Relaxed crystal structures

Mo5Si3 (I4/mcm), relaxed in r2SCAN+rVV10:
{"group": "I4/mcm", "cell": {"a": 9.628, "c": 4.88}, "sites": [["Mo", "4b", 0, 0.5, 0.25], ["Mo", "16k", 0.077, 0.224, 0], ["Si", "4a", 0, 0, 0.25], ["Si", "8h", 0.1672, 0.6672, 0]]}

Mo5GeB2 (I4/mcm), relaxed in r2SCAN+rVV10:
{"group": "I4/mcm", "cell": {"a": 6.06, "c": 11.125}, "sites": [["Mo", "4c", 0, 0, 0], ["Mo", "16l", 0.161, 0.661, 0.1372], ["Ge", "4a", 0, 0, 0.25], ["B", "8h", 0.3758, 0.8758, 0]]}

Th2Mo (I4/mcm), relaxed in r2SCAN+rVV10:
{"group": "I4/mcm", "cell": {"a": 7.31, "c": 5.882}, "sites": [["Th", "8h", 0.1691, 0.6691, 0], ["Mo", "4a", 0, 0, 0.25]]}

Pa2Mo (I4/mcm), relaxed in r2SCAN+rVV10:
{"group": "I4/mcm", "cell": {"a": 6.693, "c": 5.807}, "sites": [["Pa", "8h", 0.156, 0.656, 0], ["Mo", "4a", 0, 0, 0.25]]}

Mo5B2Sb (I4/mcm), relaxed in r2SCAN+rVV10:
{"group": "I4/mcm", "cell": {"a": 6.224, "c": 11.365}, "sites": [["Mo", "4c", 0, 0, 0], ["Mo", "16l", 0.1479, 0.6479, 0.1293], ["Sb", "4a", 0, 0, 0.25], ["B", "8h", 0.3603, 0.8603, 0]]}

Mo5B2As (I4/mcm), relaxed in r2SCAN+rVV10:
{"group": "I4/mcm", "cell": {"a": 6.047, "c": 11.151}, "sites": [["Mo", "4c", 0, 0, 0], ["Mo", "16l", 0.1614, 0.6614, 0.1369], ["As", "4a", 0, 0, 0.25], ["B", "8h", 0.3772, 0.8772, 0]]}

VMo4B2As (I4/mcm), relaxed in r2SCAN+rVV10:
{"group": "I4/mcm", "cell": {"a": 5.95, "c": 11.207}, "sites": [["V", "4c", 0, 0, 0], ["Mo", "16l", 0.1677, 0.6677, 0.1339], ["As", "4a", 0, 0, 0.25], ["B", "8h", 0.3797, 0.8797, 0]]}

NbMo4B2As (I4/mcm), relaxed in r2SCAN+rVV10:
{"group": "I4/mcm", "cell": {"a": 6.1, "c": 11.195}, "sites": [["Nb", "4c", 0, 0, 0], ["Mo", "16l", 0.1619, 0.6619, 0.1377], ["As", "4a", 0, 0, 0.25], ["B", "8h", 0.3822, 0.8822, 0]]}

Mo5SiB2 (I4/mcm), relaxed in r2SCAN+rVV10:
{"group": "I4/mcm", "cell": {"a": 6.015, "c": 11.058}, "sites": [["Mo", "4c", 0, 0, 0], ["Mo", "16l", 0.1648, 0.6648, 0.1392], ["Si", "4a", 0, 0, 0.25], ["B", "8h", 0.3797, 0.8797, 0]]}
